Relaxed structures: Fm-3m Cu(100) on R3m NiS(10-11)

13 cells of Cu(100) on 3 of NiS(10-11), with [013] along [01-1-1]; the film is strained by +3.4% and −2.9% in the plane and +0.2% along its normal. The learned potential PET-MAD placed the film on the substrate, for up to three pairs of terminations. DFT then relaxed up to 6 Å on each side of the interface, with the rest of the substrate held and the rest of the film rigid, and the same atoms of each slab alone.

The interface (91 Cu, 36 Ni and 36 S atoms), relaxed in r2SCAN+rVV10:
163
Lattice="5.5662 0 0 1.91 14.9314 0 0 0 35.84" pbc="T T F"
S 3.323 0.332 6.628
S 0.7 2.148 6.63
S 5.815 5.309 6.628
S 3.192 7.125 6.63
S 2.741 10.286 6.628
S 5.684 12.102 6.63
Ni 2.624 2.098 7.609
Ni 4.999 3.562 7.609
Ni 5.116 7.075 7.609
Ni 1.925 8.539 7.609
Ni 2.042 12.052 7.609
Ni 4.417 13.517 7.609
Ni 4.888 1.089 8.055
Ni 1.814 6.066 8.055
Ni 4.306 11.043 8.055
S 2.996 4.151 8.388
S 5.488 9.128 8.388
S 2.414 14.105 8.388
S 3.109 1.047 9.555
S 5.725 2.662 9.554
S 5.601 6.024 9.555
S 2.651 7.639 9.554
S 2.527 11.002 9.555
S 5.143 12.616 9.554
Ni 2.255 3.001 10.246
Ni 4.359 4.3 10.243
Ni 4.747 7.979 10.246
Ni 1.285 9.277 10.243
Ni 1.673 12.956 10.246
Ni 3.777 14.254 10.243
Ni 4.359 1.95 11.144
Ni 1.285 6.927 11.144
Ni 3.777 11.904 11.144
S 5.534 0.052 11.41
S 2.46 5.029 11.41
S 4.952 10.007 11.41
S 2.456 2.018 12.423
S 5.142 3.7 12.449
S 1.885 11.957 12.446
S 4.598 13.615 12.434
S 4.938 6.983 12.463
S 2.082 8.652 12.45
Ni 1.321 0.268 13.164
Ni 1.646 3.939 13.195
Ni 3.767 5.249 13.24
Ni 4.156 8.916 13.218
Ni 6.293 10.224 13.209
Ni 6.674 13.879 13.207
Ni 3.758 2.889 14.021
Ni 6.269 7.858 14.021
Ni 3.229 12.842 14.016
S 4.993 0.957 14.236
S 1.876 5.931 14.3
S 4.406 10.917 14.306
S 1.712 2.948 15.307
S 4.096 14.692 15.269
S 4.222 7.91 15.387
S 1.62 9.674 15.378
S 6.909 12.869 15.398
S 4.533 4.621 15.452
Ni 0.743 1.193 16.091
Ni 1.031 4.818 16.133
Ni 5.796 11.135 16.083
Ni 6.123 14.754 16.068
Ni 3.141 6.115 16.193
Ni 3.666 9.877 16.172
Ni 5.823 8.611 16.628
Ni 2.884 13.701 16.704
Ni 3.168 3.477 16.766
S 4.412 1.702 17.064
S 1.231 6.778 17.102
S 4.063 11.912 17.227
Cu 5.325 0.183 18.533
Cu 2.035 1.428 18.483
Cu 4.836 14.035 18.518
Cu 1.145 3.724 18.557
Cu 3.332 4.949 18.7
Cu 5.569 5.936 18.717
Cu 4.623 8.29 18.716
Cu 1.29 9.466 18.684
Cu 5.865 11.712 18.664
Cu 2.457 7.229 18.803
Cu 3.527 10.433 18.758
Cu 2.527 12.793 18.846
Cu 4.332 2.722 18.913
Cu 3.624 0.821 20.397
Cu 0.446 1.96 20.426
Cu 6.47 13.489 20.422
Cu 3.288 14.622 20.39
Cu 2.61 3.154 20.481
Cu 5.016 4.316 20.501
Cu 1.684 5.439 20.502
Cu 4 6.579 20.518
Cu 6.255 7.727 20.501
Cu 2.966 8.873 20.522
Cu 5.25 10.006 20.501
Cu 1.912 11.142 20.503
Cu 4.263 12.299 20.509
Cu 5.288 0.259 22.208
Cu 2.021 1.397 22.24
Cu 4.309 2.542 22.199
Cu 2.603 12.913 22.22
Cu 4.9 14.051 22.239
Cu 1.022 3.695 22.273
Cu 3.319 4.843 22.259
Cu 5.612 6.006 22.277
Cu 2.328 7.149 22.261
Cu 4.614 8.303 22.275
Cu 1.321 9.444 22.278
Cu 3.603 10.604 22.256
Cu 5.895 11.755 22.268
Cu 3.651 0.833 24.018
Cu 0.373 1.982 24.018
Cu 2.66 3.131 24.018
Cu 4.948 4.279 24.018
Cu 1.67 5.428 24.018
Cu 3.957 6.576 24.018
Cu 6.245 7.725 24.018
Cu 2.967 8.873 24.018
Cu 5.255 10.022 24.018
Cu 1.976 11.171 24.018
Cu 4.264 12.319 24.018
Cu 6.552 13.468 24.018
Cu 3.273 14.616 24.018
Cu 5.29 0.261 25.775
Cu 2.011 1.41 25.775
Cu 4.299 2.559 25.775
Cu 1.021 3.707 25.775
Cu 3.309 4.856 25.775
Cu 5.596 6.004 25.775
Cu 2.318 7.153 25.775
Cu 4.606 8.301 25.775
Cu 1.327 9.45 25.775
Cu 3.615 10.598 25.775
Cu 5.903 11.747 25.775
Cu 2.624 12.896 25.775
Cu 4.912 14.044 25.775
Cu 3.649 0.832 27.555
Cu 0.37 1.981 27.555
Cu 2.658 3.129 27.555
Cu 4.946 4.278 27.555
Cu 1.667 5.426 27.555
Cu 3.955 6.575 27.555
Cu 6.243 7.724 27.555
Cu 2.964 8.872 27.555
Cu 5.252 10.021 27.555
Cu 1.974 11.169 27.555
Cu 4.261 12.318 27.555
Cu 6.549 13.466 27.555
Cu 3.271 14.615 27.555
Cu 5.287 0.258 29.274
Cu 2.008 1.407 29.274
Cu 4.296 2.555 29.274
Cu 1.018 3.704 29.274
Cu 3.305 4.852 29.274
Cu 5.593 6.001 29.274
Cu 2.315 7.149 29.274
Cu 4.602 8.298 29.274
Cu 1.324 9.447 29.274
Cu 3.612 10.595 29.274
Cu 5.9 11.744 29.274
Cu 2.621 12.892 29.274
Cu 4.909 14.041 29.274

The slab of R3m NiS(10-11) alone (36 Ni and 36 S atoms), relaxed in r2SCAN+rVV10:
72
Lattice="5.5662 0 0 1.91 14.9314 0 0 0 24" pbc="T T F"
S 3.323 0.332 6.676
S 0.7 2.148 6.679
S 5.815 5.309 6.676
S 3.192 7.125 6.679
S 2.741 10.286 6.676
S 5.684 12.102 6.679
Ni 2.624 2.098 7.658
Ni 4.999 3.562 7.657
Ni 5.116 7.075 7.658
Ni 1.925 8.539 7.657
Ni 2.042 12.052 7.658
Ni 4.417 13.517 7.657
Ni 4.888 1.089 8.103
Ni 1.814 6.066 8.103
Ni 4.306 11.043 8.103
S 2.996 4.151 8.436
S 5.488 9.128 8.436
S 2.414 14.105 8.436
S 3.109 1.047 9.603
S 5.725 2.662 9.602
S 5.601 6.024 9.603
S 2.651 7.639 9.602
S 2.527 11.002 9.603
S 5.143 12.616 9.602
Ni 2.255 3.001 10.294
Ni 4.359 4.3 10.291
Ni 4.747 7.979 10.294
Ni 1.285 9.277 10.291
Ni 1.673 12.956 10.294
Ni 3.777 14.254 10.291
Ni 4.359 1.95 11.192
Ni 1.285 6.927 11.192
Ni 3.777 11.904 11.192
S 5.534 0.052 11.458
S 2.46 5.029 11.458
S 4.952 10.007 11.458
S 2.467 1.998 12.513
S 5.164 3.663 12.516
S 4.959 6.975 12.513
S 2.09 8.64 12.516
S 1.885 11.953 12.513
S 4.582 13.617 12.516
Ni 1.292 0.26 13.25
Ni 3.784 5.237 13.25
Ni 6.277 10.214 13.25
Ni 1.68 3.936 13.251
Ni 4.172 8.913 13.251
Ni 6.664 13.89 13.251
Ni 3.804 2.849 14.079
Ni 6.296 7.826 14.079
Ni 3.222 12.803 14.079
S 4.997 0.922 14.316
S 1.922 5.899 14.315
S 4.415 10.877 14.316
S 1.899 2.811 15.528
S 4.695 4.54 15.53
S 4.391 7.788 15.527
S 1.621 9.517 15.53
S 6.884 12.765 15.528
S 4.114 14.494 15.53
Ni 0.743 1.075 16.072
Ni 1.2 4.794 16.073
Ni 3.235 6.052 16.072
Ni 3.692 9.771 16.074
Ni 5.727 11.029 16.072
Ni 6.184 14.748 16.073
Ni 3.545 3.275 16.729
Ni 6.037 8.252 16.729
Ni 2.962 13.23 16.729
S 4.611 1.545 17.352
S 1.536 6.522 17.352
S 4.028 11.5 17.352

The strained slab of Fm-3m Cu(100) alone (91 Cu atoms), relaxed in r2SCAN+rVV10:
91
Lattice="5.5662 0 0 1.91 14.9314 0 0 0 24" pbc="T T F"
Cu 5.284 0.255 6.744
Cu 2.004 1.406 6.744
Cu 4.295 2.552 6.744
Cu 1.014 3.703 6.742
Cu 3.305 4.849 6.743
Cu 5.586 5.999 6.744
Cu 2.311 7.146 6.742
Cu 4.597 8.296 6.744
Cu 1.321 9.444 6.744
Cu 3.61 10.595 6.744
Cu 5.898 11.742 6.744
Cu 2.621 12.892 6.745
Cu 4.907 14.04 6.743
Cu 3.646 0.831 8.467
Cu 0.367 1.98 8.468
Cu 2.656 3.128 8.465
Cu 4.944 4.277 8.467
Cu 1.666 5.425 8.464
Cu 3.95 6.575 8.469
Cu 6.241 7.721 8.466
Cu 2.962 8.872 8.467
Cu 5.249 10.019 8.467
Cu 1.971 11.168 8.466
Cu 4.26 12.317 8.467
Cu 6.547 13.466 8.467
Cu 3.27 14.614 8.467
Cu 5.287 0.258 10.246
Cu 2.008 1.406 10.247
Cu 4.295 2.554 10.245
Cu 1.019 3.704 10.245
Cu 3.304 4.853 10.245
Cu 5.593 5.999 10.245
Cu 2.314 7.149 10.246
Cu 4.602 8.297 10.246
Cu 1.323 9.447 10.245
Cu 3.611 10.595 10.246
Cu 5.9 11.743 10.245
Cu 2.62 12.892 10.245
Cu 4.908 14.039 10.246
Cu 3.648 0.831 12.002
Cu 0.37 1.98 12.002
Cu 2.657 3.128 12.002
Cu 4.945 4.277 12.002
Cu 1.667 5.425 12.002
Cu 3.955 6.574 12.002
Cu 6.242 7.723 12.002
Cu 2.964 8.871 12.002
Cu 5.252 10.02 12.002
Cu 1.973 11.168 12.002
Cu 4.261 12.317 12.002
Cu 6.549 13.466 12.002
Cu 3.27 14.614 12.002
Cu 5.287 0.259 13.758
Cu 2.009 1.408 13.758
Cu 4.296 2.556 13.758
Cu 1.018 3.705 13.758
Cu 3.306 4.854 13.758
Cu 5.593 6.002 13.758
Cu 2.315 7.151 13.758
Cu 4.603 8.299 13.758
Cu 1.324 9.448 13.758
Cu 3.612 10.596 13.758
Cu 5.9 11.745 13.758
Cu 2.621 12.893 13.758
Cu 4.909 14.042 13.758
Cu 3.646 0.83 15.538
Cu 0.367 1.979 15.538
Cu 2.655 3.127 15.538
Cu 4.943 4.276 15.538
Cu 1.664 5.424 15.538
Cu 3.952 6.573 15.538
Cu 6.24 7.721 15.538
Cu 2.961 8.87 15.538
Cu 5.249 10.019 15.538
Cu 1.971 11.167 15.538
Cu 4.258 12.316 15.538
Cu 6.546 13.464 15.538
Cu 3.268 14.613 15.538
Cu 5.284 0.256 17.258
Cu 2.005 1.404 17.258
Cu 4.293 2.553 17.258
Cu 1.015 3.702 17.258
Cu 3.302 4.85 17.258
Cu 5.59 5.999 17.258
Cu 2.312 7.147 17.258
Cu 4.599 8.296 17.258
Cu 1.321 9.444 17.258
Cu 3.609 10.593 17.258
Cu 5.897 11.742 17.258
Cu 2.618 12.89 17.258
Cu 4.906 14.039 17.258
